Relaxed crystal structures

CrCl2 (I41/amd), relaxed in r2SCAN+U:
{"group": "I4_1/amd", "origin": 2, "cell": {"a": 6.972, "c": 11.869}, "sites": [["Cr", "8d", 0, 0, 0.5], ["Cl", "16h", 0, 0.4864, 0.2544]]}

CrBrCl (I41md), relaxed in r2SCAN+U:
{"group": "I4_1md", "cell": {"a": 7.185, "c": 12.201}, "sites": [["Cr", "8b", 0, 0.2417, 0], ["Cl", "8b", 0, 0.2696, 0.2477], ["Br", "8b", 0, 0.2435, 0.7541]]}

CrBrCl (C2/c), relaxed in r2SCAN+U:
{"group": "C2/c", "cell": {"a": 10.296, "b": 9.952, "c": 7.892, "beta": 129.28}, "sites": [["Cr", "4a", 0, 0, 0], ["Cr", "4c", 0.25, 0.25, 0], ["Cl", "8f", 0.7757, 0.99, 0.0171], ["Br", "8f", 0.9982, 0.7438, 1.0002]]}

CrICl (C2/c), relaxed in r2SCAN+U:
{"group": "C2/c", "cell": {"a": 11.007, "b": 9.939, "c": 8.332, "beta": 128.63}, "sites": [["Cr", "4a", 0, 0, 0], ["Cr", "4c", 0.25, 0.25, 0], ["Cl", "8f", 0.7974, 0.9876, 0.0302], ["I", "8f", 0.9985, 0.7229, 0.9968]]}

RbCrCl3 (Cc), relaxed in r2SCAN+U:
{"group": "Cc", "cell": {"a": 7.072, "b": 12.353, "c": 12.055, "beta": 92.75}, "sites": [["Cr", "4a", 0.998, 0.334, 0.619], ["Cr", "4a", -0.0039, 0.6734, 0.3808], ["Rb", "4a", 0.0083, 1.0084, 0.4924], ["Rb", "4a", -0.0022, 0.6629, 0.7501], ["Cl", "4a", 0.0103, 0.502, 0.5216], ["Cl", "4a", 0.274, 0.2609, 0.4929], ["Cl", "4a", 0.7555, 0.2693, 0.4803], ["Cl", "4a", -0.0089, 0.1666, 0.7176], ["Cl", "4a", 0.7482, 0.4097, 0.7659], ["Cl", "4a", 0.2255, 0.4059, 0.7622]]}

TlCrCl3 (Cc), relaxed in r2SCAN+U:
{"group": "Cc", "cell": {"a": 6.994, "b": 12.158, "c": 12.098, "beta": 93.44}, "sites": [["Cr", "4a", 0.998, 0.341, 0.619], ["Cr", "4a", 0.9958, 0.6801, 0.381], ["Tl", "4a", 0.0195, 0.018, 0.4894], ["Tl", "4a", 1.0011, 0.6666, 0.7513], ["Cl", "4a", 0.005, 0.5169, 0.5319], ["Cl", "4a", 0.2765, 0.2777, 0.4874], ["Cl", "4a", 0.7602, 0.2825, 0.473], ["Cl", "4a", 0.9934, 0.1665, 0.7082], ["Cl", "4a", 0.7422, 0.4077, 0.7702], ["Cl", "4a", 0.2224, 0.409, 0.7672]]}

KCrCl3 (Cc), relaxed in r2SCAN+U:
{"group": "Cc", "cell": {"a": 6.979, "b": 12.053, "c": 12.145, "beta": 93.81}, "sites": [["Cr", "4a", 0.998, 0.3467, 0.619], ["Cr", "4a", 0.9936, 0.6866, 0.3813], ["K", "4a", 0.018, 0.0232, 0.4849], ["K", "4a", -0.0045, 0.6672, 0.7544], ["Cl", "4a", -0.0073, 0.5279, 0.5394], ["Cl", "4a", 0.2803, 0.2957, 0.4816], ["Cl", "4a", 0.7659, 0.2878, 0.4686], ["Cl", "4a", 1.0072, 0.167, 0.7001], ["Cl", "4a", 0.7347, 0.3992, 0.7722], ["Cl", "4a", 0.215, 0.4142, 0.7725]]}

Mn2CrCl6 (Pnnm), relaxed in r2SCAN:
{"group": "Pnnm", "cell": {"a": 6.277, "b": 5.889, "c": 10.866}, "sites": [["Cr", "2a", 0, 0, 0], ["Mn", "4e", 0, 0, 0.3359], ["Cl", "4g", 0.3419, 0.2708, 0], ["Cl", "8h", 0.3404, 0.2763, 0.337]]}

Mn2CrCl6 (C2/m), relaxed in r2SCAN+U:
{"group": "C2/m", "cell": {"a": 6.568, "b": 10.857, "c": 6.564, "beta": 111.97}, "sites": [["Cr", "2a", 0, 0, 0], ["Mn", "4g", 0, 0.3373, 0], ["Cl", "4i", 0.7358, 0, 0.2427], ["Cl", "8j", 0.2399, 0.1611, 0.2202]]}

Mn2CrCl6 (C2/m), relaxed in r2SCAN+U:
{"group": "C2/m", "cell": {"a": 19.729, "b": 3.607, "c": 6.525, "beta": 111.09}, "sites": [["Cr", "2a", 0, 0, 0], ["Mn", "4i", 0.6657, 0, -0.0264], ["Cl", "4i", 0.5784, 0, 0.2088], ["Cl", "4i", 0.9135, 0, 0.2505], ["Cl", "4i", 0.2439, 0, 0.225]]}
